Relaxed structures: P63/m Si3N4(11-20) on I-42d ZnSnP2(101)

2 cells of Si3N4(11-20) on 2 of ZnSnP2(101), with [0001] along [010]; the film is strained by −3.0% and −4.2% in the plane and +2.8% along its normal. The learned potential PET-MAD placed the film on the substrate, for up to three pairs of terminations. DFT then relaxed up to 6 Å on each side of the interface, with the rest of the substrate held and the rest of the film rigid, and the same atoms of each slab alone.

The interface (80 N, 40 P, 60 Si, 20 Sn and 20 Zn atoms), relaxed in r2SCAN+rVV10:
220
Lattice="5.6306 0 0 0 12.6116 0 0 0 60.48" pbc="T T F"
P 3.436 7.502 7.584
P 4.135 11.939 8.332
P 1.857 6.051 8.446
Zn 2.985 9.81 8.394
Zn 0.897 3.569 8.554
Sn 2.649 1.422 9.025
Sn 5.453 7.52 9.231
P 4.492 3.18 9.809
P 1.253 9.507 9.895
Sn 5.478 11.521 10.428
Sn 2.96 5.093 10.57
P 1.448 0.72 11.202
P 4.223 7.065 11.36
Zn 2.73 8.911 11.726
Zn 0.043 2.511 11.773
P 1.301 4.44 12.375
P 4.07 10.764 12.394
Zn 2.815 0.032 13.027
Zn 0 6.338 13.027
P 4.223 1.867 13.546
P 1.408 8.173 13.546
Sn 2.815 3.813 14.286
Sn 0 10.119 14.286
P 4.346 5.704 14.916
P 1.531 12.01 14.916
Sn 0 1.289 15.546
Sn 2.815 7.595 15.546
P 1.408 3.234 16.286
P 4.223 9.54 16.286
Zn 0 5.07 16.805
Zn 2.815 11.376 16.805
P 4.1 0.655 17.435
P 1.285 6.961 17.435
Zn 2.815 2.546 18.065
Zn 0 8.851 18.065
P 4.223 4.381 18.585
P 1.408 10.687 18.585
Sn 0 0.021 19.325
Sn 2.815 6.327 19.325
P 1.531 1.912 19.954
P 4.346 8.218 19.954
Sn 0 3.803 20.584
Sn 2.815 10.108 20.584
P 1.408 5.748 21.324
P 4.223 12.054 21.324
Zn 2.815 1.278 21.844
Zn 0 7.584 21.844
P 4.1 3.169 22.473
P 1.285 9.475 22.473
Zn 2.815 5.059 23.103
Zn 0 11.365 23.103
P 1.408 0.589 23.623
P 4.223 6.895 23.623
Sn 0 2.535 24.363
Sn 2.815 8.841 24.363
P 1.531 4.426 24.993
P 4.346 10.732 24.993
Sn 2.815 0.011 25.622
Sn 0 6.316 25.622
P 4.223 1.956 26.362
P 1.408 8.262 26.362
Zn 2.765 3.742 26.884
Zn 5.623 10.14 26.898
P 4.063 5.666 27.411
P 1.285 12.02 27.57
Zn 2.947 7.604 28.07
Zn 5.507 1.214 28.215
P 1.309 3.058 28.643
P 4.219 9.513 28.727
Sn 5.617 5.111 29.266
Sn 2.52 11.215 29.652
P 1.556 6.952 29.836
P 4.217 0.608 30.281
Sn 0.502 9.143 30.296
Sn 2.495 2.606 30.824
P 3.992 4.764 31.104
P 0.369 0.263 31.459
Zn 2.819 6.689 31.764
N 0.237 8.688 32.387
N 3.041 8.513 32.485
Zn 5.135 3.751 32.7
P 1.77 3.751 32.986
Si 4.451 9.049 33.199
Si 1.64 9.04 33.268
Si 0.215 11.803 33.441
N 1.64 10.796 33.514
N 4.439 10.781 33.516
N 4.535 2.473 34.049
N 1.707 2.42 34.107
Si 3.041 11.335 34.246
Si 0.264 1.864 34.802
Si 3.159 1.923 34.794
N 0.265 0.143 34.93
Si 1.693 6.639 34.88
N 1.643 8.419 34.911
N 4.497 8.464 34.901
N 3.089 0.202 35.029
Si 4.498 6.975 35.612
N 3.061 10.515 36.04
N 0.306 6.318 36.066
N 3.059 6.332 36.083
Si 1.643 9.445 36.244
Si 4.503 9.542 36.247
N 0.275 10.447 36.275
N 0.286 2.323 36.494
N 3.11 2.344 36.496
Si 0.272 12.136 36.531
Si 3.082 12.231 36.631
Si 1.693 2.786 37.322
Si 4.516 2.8 37.33
N 1.685 4.473 37.549
Si 0.288 5.42 37.539
Si 3.085 5.413 37.542
N 4.507 12.442 37.51
N 1.662 12.455 37.509
N 4.505 4.487 37.561
N 1.692 8.711 37.822
N 4.473 8.658 37.765
Si 0.277 8.19 38.665
Si 3.077 8.166 38.675
N 1.688 2.162 38.918
N 4.502 2.162 38.919
N 0.276 6.493 38.895
N 3.085 6.477 38.902
Si 1.68 0.487 39.108
Si 4.496 0.487 39.108
N 0.272 0.012 39.954
N 3.088 0.012 39.954
Si 1.681 3.2 40.267
Si 4.496 3.2 40.267
N 0.274 4.135 40.259
N 3.089 4.135 40.259
N 0.273 8.742 40.313
N 3.088 8.742 40.313
Si 0.272 5.817 40.5
Si 3.087 5.817 40.5
Si 1.681 9.126 41.205
Si 4.497 9.126 41.205
N 1.679 6.207 41.39
N 4.495 6.207 41.39
Si 0.272 11.744 41.44
Si 3.087 11.744 41.44
N 1.68 10.809 41.451
N 4.495 10.809 41.451
N 1.679 2.316 41.749
N 4.495 2.316 41.749
Si 0.272 1.845 42.596
Si 3.087 1.845 42.596
N 0.271 0.159 42.813
N 3.086 0.159 42.813
N 1.68 8.479 42.798
N 4.495 8.479 42.798
Si 1.68 6.793 43.013
Si 4.496 6.793 43.013
N 0.272 6.317 43.859
N 3.088 6.317 43.859
N 0.273 2.436 44.217
N 3.088 2.436 44.217
Si 1.681 9.506 44.172
Si 4.496 9.506 44.172
N 0.274 10.44 44.164
N 3.089 10.44 44.164
Si 0.272 12.123 44.404
Si 3.087 12.123 44.404
Si 1.681 2.821 45.11
Si 4.497 2.821 45.11
Si 0.272 5.438 45.344
Si 3.087 5.438 45.344
N 1.679 12.513 45.295
N 4.495 12.513 45.295
N 1.68 4.503 45.355
N 4.495 4.503 45.355
N 1.679 8.622 45.654
N 4.495 8.622 45.654
Si 0.272 8.15 46.501
Si 3.087 8.15 46.501
N 1.68 2.173 46.703
N 4.495 2.173 46.703
N 0.271 6.465 46.718
N 3.086 6.465 46.718
Si 1.679 0.449 46.925
Si 4.495 0.449 46.925
N 0.271 12.51 47.784
N 3.087 12.51 47.784
Si 1.68 3.31 48.013
Si 4.496 3.31 48.013
N 0.273 4.217 48.096
N 3.088 4.217 48.096
N 0.27 8.777 48.104
N 3.085 8.777 48.104
Si 0.271 5.932 48.333
Si 3.086 5.932 48.333
N 1.679 6.477 49.102
N 4.494 6.477 49.102
Si 1.678 8.757 49.077
Si 4.493 8.757 49.077
Si 0.271 11.622 49.313
Si 3.086 11.622 49.313
N 1.68 2.407 49.554
N 4.496 2.407 49.554
N 1.678 10.633 49.551
N 4.494 10.633 49.551
Si 0.274 1.708 50.13
Si 3.089 1.708 50.13
N 0.268 0.153 50.56
N 3.084 0.153 50.56
N 1.673 8.394 50.742
N 4.489 8.394 50.742
Si 1.676 6.564 50.993
Si 4.492 6.564 50.993
Si 1.677 9.925 51.432
Si 4.492 9.925 51.432
N 0.268 5.902 51.472
N 3.084 5.902 51.472
N 0.268 10.565 52.107
N 3.084 10.565 52.107
Si 0.267 12.389 52.407
Si 3.083 12.389 52.407
N 1.675 0.362 52.945
N 4.49 0.362 52.945

The strained slab of P63/m Si3N4(11-20) alone (80 N and 60 Si atoms), relaxed in r2SCAN+rVV10:
140
Lattice="5.6306 0 0 0 12.6116 0 0 0 33.6" pbc="T T F"
N 3.03 8.34 6.62
N 0.215 8.376 6.563
Si 1.618 8.912 7.142
Si 4.442 8.912 7.142
N 1.632 10.707 7.562
N 4.432 10.707 7.561
N 1.602 2.597 8.057
N 4.459 2.598 8.057
Si 0.217 11.368 8.148
Si 3.032 11.27 8.338
Si 3.031 1.968 8.418
Si 0.215 2.013 8.675
N 3.031 0.235 8.915
N 0.217 0.204 9.001
N 1.597 8.432 9.023
N 4.466 8.433 9.023
Si 1.621 6.925 9.553
Si 4.442 6.926 9.553
N 0.216 6.191 10.112
N 3.031 6.212 10.121
N 3.031 10.512 10.051
N 0.216 10.529 10.17
Si 1.638 9.558 10.296
Si 4.424 9.558 10.295
N 0.216 2.299 10.522
Si 3.032 0.27 10.599
N 3.031 2.101 10.639
Si 0.216 12.268 10.611
Si 1.605 2.701 11.366
Si 4.458 2.701 11.366
N 1.631 12.494 11.549
N 4.433 12.494 11.549
N 1.637 4.41 11.601
N 4.426 4.41 11.601
Si 0.216 5.307 11.645
Si 3.031 5.329 11.657
N 1.628 8.698 11.856
N 4.434 8.698 11.855
Si 0.216 8.178 12.722
Si 3.032 8.181 12.728
N 0.213 6.458 12.933
N 3.033 6.467 12.944
N 1.611 2.143 12.996
N 4.453 2.143 12.996
Si 1.624 0.465 13.167
Si 4.439 0.465 13.167
N 0.216 12.601 14.013
N 3.031 12.601 14.013
Si 1.625 3.178 14.326
Si 4.44 3.178 14.326
N 0.217 4.113 14.318
N 3.032 4.113 14.318
N 0.217 8.72 14.372
N 3.032 8.72 14.372
Si 0.215 5.795 14.559
Si 3.03 5.795 14.559
Si 1.625 9.104 15.264
Si 4.44 9.104 15.264
N 1.623 6.185 15.449
N 4.438 6.185 15.449
N 1.623 10.787 15.51
N 4.439 10.787 15.51
Si 0.215 11.722 15.499
Si 3.031 11.722 15.499
N 1.623 2.294 15.808
N 4.438 2.294 15.808
Si 0.215 1.823 16.655
Si 3.031 1.823 16.655
N 0.215 0.138 16.872
N 3.03 0.138 16.872
N 1.624 8.457 16.858
N 4.439 8.457 16.858
Si 1.624 6.771 17.072
Si 4.439 6.771 17.072
N 0.216 6.296 17.918
N 3.031 6.296 17.918
Si 1.625 9.484 18.231
Si 4.44 9.484 18.231
N 0.217 10.418 18.223
N 3.032 10.418 18.223
N 0.217 2.414 18.277
N 3.032 2.414 18.277
Si 0.215 12.101 18.464
Si 3.03 12.101 18.464
Si 1.625 2.799 19.169
Si 4.44 2.799 19.169
N 1.623 4.481 19.415
N 4.439 4.481 19.415
Si 0.215 5.417 19.404
Si 3.031 5.417 19.404
N 1.623 12.491 19.354
N 4.438 12.491 19.354
N 1.623 8.6 19.713
N 4.438 8.6 19.713
Si 0.215 8.129 20.56
Si 3.031 8.129 20.56
N 1.624 2.151 20.762
N 4.439 2.151 20.762
N 0.215 6.443 20.777
N 3.03 6.443 20.777
Si 1.623 0.428 20.984
Si 4.438 0.428 20.984
N 0.215 12.488 21.843
N 3.03 12.488 21.843
Si 1.624 3.288 22.073
Si 4.439 3.288 22.073
N 0.216 4.195 22.155
N 3.031 4.195 22.155
N 0.213 8.755 22.163
N 3.029 8.755 22.163
Si 0.215 5.91 22.392
Si 3.03 5.91 22.392
Si 1.621 8.735 23.136
Si 4.437 8.735 23.136
N 1.623 6.455 23.161
N 4.438 6.455 23.161
Si 0.214 11.6 23.372
Si 3.03 11.6 23.372
N 1.624 2.385 23.614
N 4.439 2.385 23.614
N 1.622 10.611 23.61
N 4.437 10.611 23.61
Si 0.217 1.686 24.189
Si 3.033 1.686 24.189
N 0.212 0.132 24.62
N 3.027 0.132 24.62
N 1.617 8.372 24.801
N 4.432 8.372 24.801
Si 1.62 6.542 25.053
Si 4.435 6.542 25.053
N 0.212 5.88 25.531
N 3.027 5.88 25.531
Si 1.62 9.904 25.491
Si 4.435 9.904 25.491
N 0.212 10.543 26.167
N 3.027 10.543 26.167
Si 0.211 12.367 26.466
Si 3.026 12.367 26.466
N 1.619 0.341 27.005
N 4.434 0.341 27.005

The interface (80 N, 40 P, 60 Si, 20 Sn and 20 Zn atoms), relaxed in r2SCAN+rVV10:
220
Lattice="5.6306 0 0 0 12.6116 0 0 0 60.48" pbc="T T F"
P 1.626 2.097 7.52
Zn 0.043 0.63 7.997
Zn 0.43 3.7 8.726
P 1.545 5.768 8.775
P 4.13 11.84 8.826
Sn 2.813 1.265 9.57
Sn 0.311 7.521 10.002
P 1.612 9.582 10.038
P 4.363 3.159 10.241
Sn 2.852 5.058 10.831
Sn 5.618 11.353 10.828
P 1.412 0.689 11.599
P 4.161 7.052 11.64
Zn 0.03 2.533 12.125
Zn 2.757 8.938 12.07
P 1.298 4.45 12.737
P 4.097 10.756 12.748
Zn 2.815 0.032 13.373
Zn 0 6.338 13.373
P 4.223 1.867 13.892
P 1.408 8.173 13.892
Sn 2.815 3.813 14.632
Sn 0 10.119 14.632
P 4.346 5.704 15.262
P 1.531 12.01 15.262
Sn 0 1.289 15.892
Sn 2.815 7.595 15.892
P 1.408 3.234 16.632
P 4.223 9.54 16.632
Zn 0 5.07 17.151
Zn 2.815 11.376 17.151
P 4.1 0.655 17.781
P 1.285 6.961 17.781
Zn 2.815 2.546 18.411
Zn 0 8.851 18.411
P 4.223 4.381 18.931
P 1.408 10.687 18.931
Sn 0 0.021 19.671
Sn 2.815 6.327 19.671
P 1.531 1.912 20.3
P 4.346 8.218 20.3
Sn 0 3.803 20.93
Sn 2.815 10.108 20.93
P 1.408 5.748 21.67
P 4.223 12.054 21.67
Zn 2.815 1.278 22.19
Zn 0 7.584 22.19
P 4.1 3.169 22.82
P 1.285 9.475 22.82
Zn 2.815 5.059 23.449
Zn 0 11.365 23.449
P 1.408 0.589 23.969
P 4.223 6.895 23.969
Sn 0 2.535 24.709
Sn 2.815 8.841 24.709
P 1.531 4.426 25.339
P 4.346 10.732 25.339
Sn 2.815 0.011 25.968
Sn 0 6.316 25.968
P 4.223 1.956 26.708
P 1.408 8.262 26.708
Zn 2.877 3.825 27.175
Zn 0.031 10.099 27.242
P 4.083 5.724 27.89
P 1.282 11.999 27.884
Zn 5.551 1.283 28.498
Zn 2.827 7.623 28.501
P 1.349 3.147 28.806
P 4.317 9.379 29.089
Sn 0.02 4.995 29.723
Sn 3.008 11.468 29.664
P 4.259 0.865 30.399
P 1.586 6.887 30.418
Sn 2.461 2.602 30.94
Sn 0.082 8.806 31.2
P 1.939 10.472 31.725
P 4.314 4.153 31.761
Zn 2.835 5.951 32.128
N 1.576 11.881 32.641
N 4.339 11.692 32.733
Zn 3.229 9.126 33.269
Si 0.081 12.367 33.388
N 0.15 1.545 33.539
Si 1.569 2.517 33.539
Si 3.028 12.409 33.493
N 3.021 1.574 33.617
Si 4.415 2.585 33.636
P 5.441 8.062 33.679
N 2.791 6.085 34.052
N 5.588 6.305 34.123
N 1.431 3.723 34.842
Si 1.4 5.509 34.782
Si 4.186 5.492 34.806
N 4.313 3.729 34.939
N 0.109 11.833 35.048
N 2.865 11.91 35.125
Si 2.835 10.2 35.297
Si 0.019 10.159 35.408
N 1.439 9.777 36.226
N 4.295 1.336 36.311
N 1.457 1.353 36.295
N 4.233 9.822 36.253
Si 0.067 0.358 36.356
Si 2.869 0.399 36.407
Si 1.446 3.058 36.521
N 1.407 5.843 36.489
N 4.216 5.862 36.498
Si 4.276 3.038 36.568
Si 0 6.247 37.37
Si 2.814 6.248 37.374
N 0.051 3.404 37.483
N 2.854 3.391 37.474
N 0.015 7.926 37.636
N 2.831 7.923 37.654
Si 1.428 8.858 37.656
Si 4.236 8.861 37.658
N 0.043 12.138 37.888
N 2.854 12.166 37.921
Si 1.446 11.631 38.73
Si 4.263 11.632 38.727
N 0.02 5.612 38.962
N 2.833 5.609 38.963
N 1.438 9.937 38.976
N 4.251 9.939 38.979
Si 0.033 3.933 39.155
Si 2.849 3.933 39.155
N 1.441 3.458 40.001
N 4.256 3.458 40.001
Si 0.034 6.646 40.314
Si 2.849 6.646 40.314
N 1.442 7.581 40.306
N 4.257 7.581 40.306
N 1.442 12.189 40.359
N 4.257 12.189 40.359
Si 1.44 9.264 40.547
Si 4.255 9.264 40.547
Si 0.034 12.573 41.252
Si 2.85 12.573 41.252
N 0.033 9.654 41.437
N 2.848 9.654 41.437
N 0.033 1.644 41.497
N 2.848 1.644 41.497
Si 1.44 2.579 41.486
Si 4.256 2.579 41.486
N 0.033 5.763 41.796
N 2.848 5.763 41.796
Si 1.44 5.291 42.643
Si 4.256 5.291 42.643
N 0.033 11.925 42.845
N 2.848 11.925 42.845
N 1.439 3.606 42.86
N 4.255 3.606 42.86
Si 0.033 10.239 43.059
Si 2.849 10.239 43.059
N 1.441 9.764 43.905
N 4.256 9.764 43.905
Si 0.034 0.341 44.218
Si 2.849 0.341 44.218
N 1.442 1.275 44.21
N 4.257 1.275 44.21
N 1.442 5.883 44.264
N 4.257 5.883 44.264
Si 1.44 2.958 44.451
Si 4.255 2.958 44.451
Si 0.034 6.267 45.156
Si 2.85 6.267 45.156
N 0.033 3.348 45.341
N 2.848 3.348 45.341
N 0.033 7.95 45.402
N 2.848 7.95 45.402
Si 1.44 8.885 45.391
Si 4.256 8.885 45.391
N 0.033 12.069 45.701
N 2.848 12.069 45.701
Si 1.44 11.597 46.548
Si 4.256 11.597 46.548
N 0.033 5.619 46.75
N 2.848 5.619 46.75
N 1.439 9.912 46.764
N 4.255 9.912 46.764
Si 0.032 3.896 46.972
Si 2.848 3.896 46.972
N 1.44 3.345 47.831
N 4.255 3.345 47.831
Si 0.033 6.756 48.06
Si 2.849 6.756 48.06
N 1.441 7.664 48.143
N 4.256 7.664 48.143
N 1.438 12.224 48.151
N 4.254 12.224 48.151
Si 1.44 9.379 48.38
Si 4.255 9.379 48.38
N 0.032 9.924 49.149
N 2.847 9.924 49.149
Si 0.031 12.204 49.123
Si 2.846 12.204 49.123
Si 1.439 2.457 49.36
Si 4.255 2.457 49.36
N 0.031 1.468 49.598
N 2.847 1.468 49.598
N 0.033 5.854 49.601
N 2.849 5.854 49.601
Si 1.442 5.154 50.177
Si 4.257 5.154 50.177
N 1.437 3.6 50.607
N 4.252 3.6 50.607
N 0.026 11.841 50.789
N 2.842 11.841 50.789
Si 0.03 10.011 51.04
Si 2.845 10.011 51.04
Si 0.03 0.761 51.479
Si 2.845 0.761 51.479
N 1.437 9.349 51.519
N 4.252 9.349 51.519
N 1.437 1.4 52.154
N 4.252 1.4 52.154
Si 1.436 3.224 52.454
Si 4.251 3.224 52.454
N 0.028 3.809 52.992
N 2.843 3.809 52.992

The interface (80 N, 40 P, 60 Si, 20 Sn and 20 Zn atoms), relaxed in r2SCAN+rVV10:
220
Lattice="5.6306 0 0 0 12.6116 0 0 0 60.48" pbc="T T F"
P 1.626 2.097 7.23
Zn 0.043 0.63 7.707
Zn 0.43 3.7 8.436
P 1.545 5.768 8.485
P 4.13 11.84 8.537
Sn 2.813 1.265 9.28
Sn 0.311 7.521 9.712
P 1.612 9.582 9.748
P 4.363 3.159 9.951
Sn 2.852 5.058 10.541
Sn 5.618 11.353 10.538
P 1.412 0.689 11.309
P 4.161 7.052 11.35
Zn 0.03 2.533 11.835
Zn 2.757 8.938 11.78
P 1.298 4.45 12.447
P 4.097 10.756 12.457
Zn 2.815 0.032 13.083
Zn 0 6.338 13.083
P 4.223 1.867 13.602
P 1.408 8.173 13.602
Sn 2.815 3.813 14.342
Sn 0 10.119 14.342
P 4.346 5.704 14.972
P 1.531 12.01 14.972
Sn 0 1.289 15.602
Sn 2.815 7.595 15.602
P 1.408 3.234 16.342
P 4.223 9.54 16.342
Zn 0 5.07 16.861
Zn 2.815 11.376 16.861
P 4.1 0.655 17.491
P 1.285 6.961 17.491
Zn 2.815 2.546 18.121
Zn 0 8.851 18.121
P 4.223 4.381 18.641
P 1.408 10.687 18.641
Sn 0 0.021 19.381
Sn 2.815 6.327 19.381
P 1.531 1.912 20.01
P 4.346 8.218 20.01
Sn 0 3.803 20.64
Sn 2.815 10.108 20.64
P 1.408 5.748 21.38
P 4.223 12.054 21.38
Zn 2.815 1.278 21.9
Zn 0 7.584 21.9
P 4.1 3.169 22.529
P 1.285 9.475 22.529
Zn 2.815 5.059 23.159
Zn 0 11.365 23.159
P 1.408 0.589 23.679
P 4.223 6.895 23.679
Sn 0 2.535 24.419
Sn 2.815 8.841 24.419
P 1.531 4.426 25.049
P 4.346 10.732 25.049
Sn 2.815 0.011 25.678
Sn 0 6.316 25.678
P 4.223 1.956 26.418
P 1.408 8.262 26.418
Zn 2.912 3.904 26.897
Zn 0.036 10.132 26.951
P 4.25 5.689 27.675
P 1.383 11.968 27.667
Zn 2.898 7.58 28.104
Zn 5.586 1.144 28.169
P 1.172 3.136 28.337
P 4.268 9.422 28.684
Sn 2.781 11.148 29.677
Sn 0.252 5.003 29.813
Sn 2.613 2.111 30.031
P 1.502 7.213 30.005
P 4.548 0.497 30.302
P 3.376 4.602 30.548
Sn 5.311 8.711 30.89
Zn 3.138 7.071 31.649
P 1.206 10.654 31.589
Si 4.71 1.505 32.468
Si 1.909 1.613 32.49
N 0.453 2.511 32.496
Si 0.495 4.24 32.541
Si 3.347 4.163 32.686
N 3.352 2.463 32.827
N 1.891 4.662 33.427
N 4.76 4.743 33.423
N 4.749 0.407 33.74
N 1.901 0.464 33.733
Zn 2.161 9.989 33.667
P 3.129 7.583 33.903
Si 3.324 0.023 34.623
Si 0.512 12.538 34.608
N 4.499 7.023 34.823
N 0.62 10.878 34.824
N 1.892 6.931 34.883
N 3.344 10.977 34.869
Si 1.865 5.229 35.067
Si 4.685 5.313 35.052
N 3.29 4.705 35.857
N 0.447 4.819 35.914
N 0.475 0.699 36.188
N 3.294 0.748 36.201
Si 4.647 7.886 36.325
Si 1.838 7.858 36.357
N 0.437 8.748 36.373
N 3.237 8.784 36.401
Si 0.479 10.44 36.453
Si 3.285 10.473 36.48
Si 1.875 1.123 37.099
Si 4.706 1.122 37.102
N 1.862 2.837 37.274
N 4.699 2.829 37.294
Si 0.46 3.785 37.347
Si 3.284 3.761 37.33
N 4.703 10.877 37.333
N 1.872 10.868 37.352
N 1.86 6.898 37.747
N 4.673 6.902 37.719
Si 3.272 6.443 38.571
Si 0.448 6.452 38.572
N 1.877 0.519 38.721
N 4.693 0.515 38.723
N 3.276 4.757 38.739
N 0.455 4.769 38.751
Si 1.873 11.431 38.957
Si 4.689 11.431 38.957
N 0.465 10.956 39.803
N 3.281 10.956 39.803
Si 1.874 1.532 40.116
Si 4.689 1.532 40.116
N 0.466 2.467 40.108
N 3.282 2.467 40.108
N 0.466 7.075 40.162
N 3.281 7.075 40.162
Si 0.464 4.15 40.349
Si 3.28 4.15 40.349
Si 1.874 7.459 41.054
Si 4.689 7.459 41.054
N 1.872 4.54 41.239
N 4.688 4.54 41.239
N 1.873 9.141 41.3
N 4.688 9.141 41.3
Si 0.465 10.077 41.289
Si 3.28 10.077 41.289
N 1.872 0.649 41.598
N 4.688 0.649 41.598
Si 0.465 0.177 42.445
Si 3.28 0.177 42.445
N 1.873 6.811 42.647
N 4.688 6.811 42.647
N 0.464 11.104 42.662
N 3.279 11.104 42.662
Si 1.873 5.125 42.862
Si 4.689 5.125 42.862
N 0.465 4.65 43.708
N 3.281 4.65 43.708
Si 1.874 7.838 44.021
Si 4.689 7.838 44.021
N 0.466 8.773 44.013
N 3.282 8.773 44.013
N 0.466 0.769 44.066
N 3.281 0.769 44.066
Si 0.464 10.455 44.253
Si 3.28 10.455 44.253
Si 1.874 1.153 44.959
Si 4.689 1.153 44.959
N 1.872 10.846 45.144
N 4.688 10.846 45.144
N 1.873 2.836 45.204
N 4.688 2.836 45.204
Si 0.465 3.771 45.193
Si 3.28 3.771 45.193
N 1.872 6.955 45.503
N 4.688 6.955 45.503
Si 0.465 6.483 46.35
Si 3.28 6.483 46.35
N 1.873 0.505 46.552
N 4.688 0.505 46.552
N 0.464 4.798 46.566
N 3.279 4.798 46.566
Si 1.874 11.418 46.775
Si 4.689 11.418 46.775
N 0.466 10.957 47.6
N 3.281 10.957 47.6
Si 1.873 1.557 47.894
Si 4.688 1.557 47.894
N 0.465 2.481 47.876
N 3.281 2.481 47.876
N 0.463 7.065 47.961
N 3.279 7.065 47.961
Si 0.463 4.16 48.167
Si 3.279 4.16 48.167
Si 1.871 7.472 48.883
Si 4.686 7.472 48.883
N 1.871 4.482 49.071
N 4.686 4.482 49.071
N 1.873 9.154 49.066
N 4.689 9.154 49.066
Si 0.466 10.076 49.133
Si 3.281 10.076 49.133
N 1.87 0.703 49.396
N 4.685 0.703 49.396
Si 0.462 0.087 50.15
Si 3.277 0.087 50.15
N 1.863 6.852 50.458
N 4.678 6.852 50.458
N 0.466 11.093 50.489
N 3.281 11.093 50.489
Si 1.868 5.202 50.664
Si 4.684 5.202 50.664
N 0.46 4.62 51.514
N 3.275 4.62 51.514
N 0.464 0.997 51.764
N 3.279 0.997 51.764
Si 1.872 1.678 52.306
Si 4.688 1.678 52.306
Si 0.46 4.139 53.17
Si 3.276 4.139 53.17
N 1.869 2.998 53.295
N 4.685 2.998 53.295

The strained slab of P63/m Si3N4(11-20) alone (80 N and 60 Si atoms), relaxed in r2SCAN+rVV10:
140
Lattice="5.6306 0 0 0 12.6116 0 0 0 34.56" pbc="T T F"
N 0.456 2.619 6.662
N 3.272 2.619 6.662
Si 0.456 4.423 6.958
Si 3.271 4.423 6.958
Si 1.864 2.309 7.54
Si 4.679 2.309 7.54
N 1.864 4.151 8.127
N 4.679 4.151 8.127
N 1.864 0.931 8.509
N 4.679 0.931 8.509
Si 0.456 0.246 9.283
Si 3.272 0.246 9.284
N 1.865 6.69 9.376
N 4.678 6.69 9.376
N 0.456 11.182 9.416
N 3.272 11.182 9.416
Si 1.864 5.039 9.689
Si 4.679 5.039 9.689
N 0.456 4.533 10.512
N 3.271 4.532 10.512
Si 1.865 7.795 10.688
Si 4.68 7.795 10.689
N 0.457 8.746 10.673
N 3.272 8.746 10.674
N 0.457 0.838 10.906
N 3.272 0.838 10.906
Si 0.457 10.437 10.963
Si 3.272 10.437 10.964
Si 1.864 1.163 11.793
Si 4.679 1.163 11.793
N 1.864 10.803 11.917
N 4.68 10.803 11.917
Si 0.456 3.754 12.044
Si 3.272 3.753 12.044
N 1.864 2.832 12.101
N 4.679 2.832 12.101
N 1.865 6.995 12.27
N 4.68 6.995 12.271
Si 0.457 6.522 13.115
Si 3.272 6.522 13.115
N 1.865 0.484 13.36
N 4.68 0.484 13.36
N 0.456 4.825 13.367
N 3.272 4.825 13.367
Si 1.865 11.417 13.552
Si 4.68 11.417 13.552
N 0.457 10.942 14.398
N 3.272 10.942 14.398
Si 1.865 1.518 14.711
Si 4.681 1.518 14.711
N 0.458 2.453 14.703
N 3.273 2.453 14.703
N 0.458 7.061 14.756
N 3.273 7.061 14.756
Si 0.456 4.135 14.944
Si 3.271 4.135 14.944
Si 1.866 7.445 15.649
Si 4.681 7.445 15.649
N 1.864 4.526 15.834
N 4.679 4.526 15.834
N 1.864 9.127 15.894
N 4.679 9.127 15.894
Si 0.456 10.063 15.884
Si 3.272 10.063 15.884
N 1.864 0.634 16.193
N 4.679 0.634 16.193
Si 0.456 0.163 17.04
Si 3.272 0.163 17.04
N 1.865 6.797 17.242
N 4.68 6.797 17.242
N 0.455 11.089 17.257
N 3.271 11.089 17.257
Si 1.865 5.111 17.457
Si 4.68 5.111 17.457
N 0.457 4.636 18.302
N 3.272 4.636 18.302
Si 1.865 7.824 18.615
Si 4.681 7.824 18.615
N 0.458 8.759 18.608
N 3.273 8.759 18.608
N 0.458 0.755 18.661
N 3.273 0.755 18.661
Si 0.456 10.441 18.848
Si 3.271 10.441 18.848
Si 1.866 1.139 19.553
Si 4.681 1.139 19.553
N 1.864 10.831 19.738
N 4.679 10.831 19.738
N 1.864 2.821 19.799
N 4.679 2.821 19.799
Si 0.456 3.757 19.788
Si 3.272 3.757 19.788
N 1.864 6.94 20.098
N 4.679 6.94 20.098
Si 0.456 6.469 20.945
Si 3.272 6.469 20.945
N 1.865 0.491 21.147
N 4.68 0.491 21.147
N 0.455 4.784 21.161
N 3.271 4.784 21.161
Si 1.865 11.404 21.37
Si 4.68 11.404 21.37
N 0.457 10.943 22.194
N 3.273 10.943 22.194
Si 1.864 1.543 22.489
Si 4.68 1.543 22.489
N 0.457 2.467 22.471
N 3.272 2.467 22.471
N 0.455 7.051 22.556
N 3.27 7.051 22.556
Si 0.455 4.146 22.762
Si 3.27 4.146 22.762
Si 1.863 7.457 23.478
Si 4.678 7.457 23.478
N 1.863 4.468 23.666
N 4.678 4.468 23.666
N 1.865 9.14 23.661
N 4.68 9.14 23.661
Si 0.457 10.062 23.728
Si 3.272 10.062 23.728
N 1.861 0.688 23.991
N 4.676 0.688 23.991
Si 0.453 0.073 24.745
Si 3.269 0.073 24.745
N 1.854 6.838 25.053
N 4.67 6.838 25.053
N 0.457 11.078 25.084
N 3.272 11.078 25.084
Si 1.86 5.188 25.259
Si 4.675 5.188 25.259
N 0.451 4.606 26.109
N 3.267 4.606 26.109
N 0.455 0.983 26.359
N 3.271 0.983 26.359
Si 1.864 1.664 26.901
Si 4.679 1.664 26.901
Si 0.452 4.125 27.765
Si 3.267 4.125 27.765
N 1.861 2.984 27.89
N 4.676 2.984 27.89
